Relaxed structures: InAs/In0.1875Al0.8125As0.5Sb0.5 on InP(001)

Each layer is strained to the substrate's lattice, and an alloy is one quasirandom cell.

A superlattice of the two layers (Al20As36In28Sb12), relaxed in r2SCAN:
96
Lattice="8.3226 0 0 0 8.3226 0 0 0 37.1394" pbc="T T T"
In 4.163 4.24 0.741
In 4.135 8.267 0.737
In 0.037 0.003 0.815
In 0.001 4.167 0.77
As 2.091 4.179 2.339
As 6.235 4.182 2.336
As 6.226 8.315 2.323
As 2.108 8.315 2.383
In 2.102 2.098 3.925
In 6.223 2.082 3.902
In 6.246 6.253 3.932
In 2.08 6.234 3.952
As 4.169 2.088 5.518
As 8.318 2.086 5.48
As 4.168 6.241 5.518
As 8.319 6.243 5.52
In 0 0.014 7.08
In 4.162 0.003 7.094
In 4.165 4.164 7.101
In 8.321 4.153 7.086
As 2.076 0.003 8.669
As 6.248 0.003 8.668
As 2.077 4.16 8.675
As 6.247 4.16 8.674
In 6.246 6.244 10.248
In 2.076 2.078 10.257
In 6.246 2.08 10.251
In 2.076 6.246 10.254
As 4.165 2.072 11.825
As 8.318 2.082 11.841
As 4.165 6.249 11.83
As 8.318 6.24 11.84
In 4.177 0.003 13.421
In 8.306 -0.001 13.418
In 4.161 4.157 13.393
In 8.32 4.161 13.426
As 2.077 0.003 14.974
As 6.244 0.005 15.032
As 2.095 4.154 14.984
As 6.223 4.154 14.993
In 2.1 6.249 16.543
In 2.083 2.069 16.56
In 6.23 2.098 16.609
In 6.217 6.222 16.587
As 0.018 6.152 18.118
As 4.132 2.054 18.197
As 0.019 2.159 18.165
As 4.136 6.263 18.196
Al 4.07 4.157 19.495
Al 0.098 4.176 19.557
In 0.004 8.294 19.634
Al 4.139 8.321 19.587
As 2.119 4.181 20.997
Sb 6.211 4.163 21.026
As 2.195 8.306 21.098
As 6.109 8.302 21.07
Al 2.127 2.104 22.385
Al 6.189 1.966 22.498
Al 2.186 6.223 22.458
Al 6.101 6.336 22.538
Sb 8.32 6.205 23.945
Sb 0.03 2.107 23.975
As 4.127 6.275 24.006
Sb 4.119 2.047 24.107
Al 4.173 4.307 25.473
Al 8.282 4.17 25.588
Al 4.074 8.171 25.605
In 0.091 8.301 25.736
Sb 2.112 4.282 27.081
Sb 6.179 4.199 27.181
As 2.229 8.158 27.204
Sb 6.119 8.287 27.286
In 2.227 2.001 28.642
Al 6.075 2.112 28.794
Al 2.129 6.298 28.78
Al 6.224 6.213 28.892
As 0.053 6.193 30.148
Sb 8.281 2.149 30.223
As 4.136 6.256 30.264
As 4.202 2.066 30.365
Al 4.078 4.188 31.644
Al 0.133 4.308 31.708
Al 4.167 8.296 31.722
In 8.319 8.215 31.821
As 2.131 4.219 33.16
Sb 6.239 4.223 33.159
As 2.22 8.294 33.235
As 6.106 8.26 33.251
Al 2.11 2.105 34.504
Al 6.233 1.992 34.586
Al 2.219 6.245 34.645
Al 6.098 6.323 34.761
Sb 0.032 2.062 36.112
Sb 4.147 2.096 36.149
Sb 0.026 6.269 36.127
As 4.126 6.25 36.199
